Relaxed structures: Sr2GdO4

Films of Sr2GdO4 with (100) faces were cut to different thicknesses. Each has the bulk's composition, and bare surfaces. Indices refer to the conventional cell of the ordered crystal (Pbam). The in-plane lattice was held at the bulk's, and all atoms relaxed.

Sr2GdO4 (Pbam), spin-polarized, relaxed in r2SCAN:
{"group": "Pbam", "cell": {"a": 6.183, "b": 10.101, "c": 3.606}, "sites": [["Gd", "2b", 0, 0, 0.5], ["O", "4g", 0.2279, 0.0475, 0], ["O", "4h", 0.1433, 0.8019, 0.5], ["Sr", "4g", 0.0685, 0.322, 0]]}

The (100) surface of Sr2GdO4 (Pbam), 6.1 Å film, spin-polarized, relaxed in PBEsol:
14
Lattice="10.0489 0 0 0 3.5661 0 0 0 18.8418" pbc="T T F"
O 4.271 0 6.886
O 7.136 1.783 7.286
Sr 2.038 0 7.459
Gd 5.12 1.783 7.94
Sr 8.165 0 8.361
O 2.942 1.783 8.648
O 0.475 0 9.318
O 5.5 0 9.524
O 7.966 1.783 10.194
Sr 3.141 0 10.481
Gd 0.095 1.783 10.902
Sr 7.063 0 11.383
O 2.112 1.783 11.555
O 9.295 0 11.956

The (100) surface of Sr2GdO4 (Pbam), 6.1 Å film, spin-polarized, relaxed in r2SCAN:
14
Lattice="10.1 0 0 0 3.6062 0 0 0 18.8418" pbc="T T F"
O 4.284 0 6.857
O 7.198 1.803 7.27
Sr 2.029 0 7.431
Gd 5.157 1.803 7.917
Sr 8.209 0 8.374
O 2.948 1.803 8.627
O 0.475 0 9.305
O 5.525 0 9.537
O 7.998 1.803 10.215
Sr 3.159 0 10.468
Gd 0.107 1.803 10.925
Sr 7.079 0 11.411
O 2.148 1.803 11.572
O 9.334 0 11.985

The (100) surface of Sr2GdO4 (Pbam), 9.2 Å film, spin-polarized, relaxed in PBEsol:
21
Lattice="10.0489 0 0 0 3.5661 0 0 0 21.9026" pbc="T T F"
O 4.098 0 6.761
O 7.08 1.783 7.221
Sr 1.919 0 7.587
Gd 5.028 1.783 7.755
Sr 8.02 0 8.42
O 2.936 1.783 8.705
O 5.507 0 9.26
O 0.349 0 9.449
O 7.997 1.783 10.228
Sr 3.307 0 10.499
Gd 0 1.783 10.951
Sr 6.742 0 11.404
O 2.052 1.783 11.674
O 9.7 0 12.454
O 4.542 0 12.643
O 7.113 1.783 13.198
Sr 2.029 0 13.483
Gd 5.021 1.783 14.147
Sr 8.13 0 14.316
O 2.969 1.783 14.682
O 5.951 0 15.142

The (100) surface of Sr2GdO4 (Pbam), 9.2 Å film, spin-polarized, relaxed in r2SCAN:
21
Lattice="10.1 0 0 0 3.6062 0 0 0 21.9026" pbc="T T F"
O 4.116 0 6.713
O 7.155 1.803 7.179
Sr 1.916 0 7.559
Gd 5.068 1.803 7.712
Sr 8.061 0 8.412
O 2.954 1.803 8.679
O 5.541 0 9.245
O 0.346 0 9.432
O 8.028 1.803 10.228
Sr 3.339 0 10.482
Gd 0 1.803 10.951
Sr 6.761 0 11.421
O 2.072 1.803 11.674
O 9.754 0 12.471
O 4.559 0 12.657
O 7.146 1.803 13.224
Sr 2.039 0 13.491
Gd 5.032 1.803 14.19
Sr 8.184 0 14.344
O 2.945 1.803 14.724
O 5.984 0 15.19

The (100) surface of Sr2GdO4 (Pbam), 12.2 Å film, spin-polarized, relaxed in PBEsol:
28
Lattice="10.0489 0 0 0 3.5661 0 0 0 24.9635" pbc="T T F"
O 4.165 0 6.803
O 7.068 1.783 7.192
Sr 1.989 0 7.603
Gd 5.068 1.783 7.814
Sr 8.037 0 8.39
O 2.993 1.783 8.763
O 0.357 0 9.338
O 5.566 0 9.298
O 8.033 1.783 10.178
Sr 3.397 0 10.585
Gd 0.045 1.783 10.839
Sr 6.878 0 11.476
O 2.059 1.783 11.706
O 9.662 0 12.262
O 4.638 0 12.701
O 7.084 1.783 13.257
Sr 1.854 0 13.488
Gd 5.069 1.783 14.124
Sr 8.422 0 14.378
O 3.008 1.783 14.785
O 5.382 0 15.626
O 0.542 0 15.666
O 8.018 1.783 16.2
Sr 3.013 0 16.574
Gd 0.044 1.783 17.149
Sr 7.014 0 17.361
O 2.043 1.783 17.771
O 9.189 0 18.16

The (100) surface of Sr2GdO4 (Pbam), 12.2 Å film, spin-polarized, relaxed in r2SCAN:
28
Lattice="10.1 0 0 0 3.6062 0 0 0 24.9635" pbc="T T F"
O 4.184 0 6.747
O 7.125 1.803 7.122
Sr 1.992 0 7.555
Gd 5.097 1.803 7.759
Sr 8.074 0 8.367
O 3.016 1.803 8.727
O 0.347 0 9.295
O 5.604 0 9.271
O 8.054 1.803 10.156
Sr 3.43 0 10.562
Gd 0.044 1.803 10.82
Sr 6.909 0 11.481
O 2.074 1.803 11.689
O 9.702 0 12.257
O 4.652 0 12.706
O 7.124 1.803 13.275
Sr 1.859 0 13.483
Gd 5.094 1.803 14.143
Sr 8.48 0 14.401
O 3.004 1.803 14.807
O 0.554 0 15.692
O 5.397 0 15.668
O 8.066 1.803 16.237
Sr 3.024 0 16.597
Gd 0.047 1.803 17.205
Sr 7.042 0 17.408
O 2.075 1.803 17.841
O 9.234 0 18.217

The (100) surface of Sr2GdO4 (Pbam), 15.3 Å film, spin-polarized, relaxed in PBEsol:
35
Lattice="10.0489 0 0 0 3.5661 0 0 0 28.0243" pbc="T T F"
O 4.123 0 6.797
O 7.042 1.783 7.189
Sr 1.948 0 7.605
Gd 5.031 1.783 7.81
Sr 8.016 0 8.374
O 2.947 1.783 8.759
O 5.523 0 9.275
O 0.341 0 9.377
O 8.009 1.783 10.152
Sr 3.31 0 10.577
Gd 10.041 1.783 10.878
Sr 6.853 0 11.446
O 1.994 1.783 11.762
O 9.589 0 12.292
O 4.601 0 12.606
O 7.04 1.783 13.208
Sr 1.757 0 13.558
Gd 5.024 1.783 14.012
Sr 8.292 0 14.467
O 3.009 1.783 14.816
O 5.448 0 15.419
O 0.46 0 15.733
O 8.055 1.783 16.262
Sr 3.196 0 16.579
Gd 0.007 1.783 17.146
Sr 6.739 0 17.447
O 2.04 1.783 17.872
O 9.708 0 18.648
O 4.526 0 18.75
O 7.102 1.783 19.265
Sr 2.033 0 19.65
Gd 5.018 1.783 20.214
Sr 8.101 0 20.42
O 3.007 1.783 20.836
O 5.926 0 21.227

The (100) surface of Sr2GdO4 (Pbam), 15.3 Å film, spin-polarized, relaxed in r2SCAN:
35
Lattice="10.1 0 0 0 3.6062 0 0 0 28.0243" pbc="T T F"
O 4.14 0 6.722
O 7.1 1.803 7.108
Sr 1.949 0 7.546
Gd 5.062 1.803 7.738
Sr 8.054 0 8.332
O 2.969 1.803 8.708
O 5.556 0 9.228
O 0.333 0 9.324
O 8.03 1.803 10.116
Sr 3.338 0 10.539
Gd 10.088 1.803 10.848
Sr 6.879 0 11.427
O 2.006 1.803 11.736
O 9.625 0 12.279
O 4.618 0 12.589
O 7.083 1.803 13.203
Sr 1.759 0 13.546
Gd 5.05 1.803 14.012
Sr 8.341 0 14.478
O 3.017 1.803 14.821
O 5.482 0 15.435
O 0.475 0 15.745
O 8.094 1.803 16.288
Sr 3.221 0 16.598
Gd 0.012 1.803 17.176
Sr 6.762 0 17.485
O 2.07 1.803 17.909
O 9.767 0 18.7
O 4.544 0 18.796
O 7.13 1.803 19.317
Sr 2.046 0 19.692
Gd 5.038 1.803 20.286
Sr 8.151 0 20.478
O 3 1.803 20.917
O 5.96 0 21.303
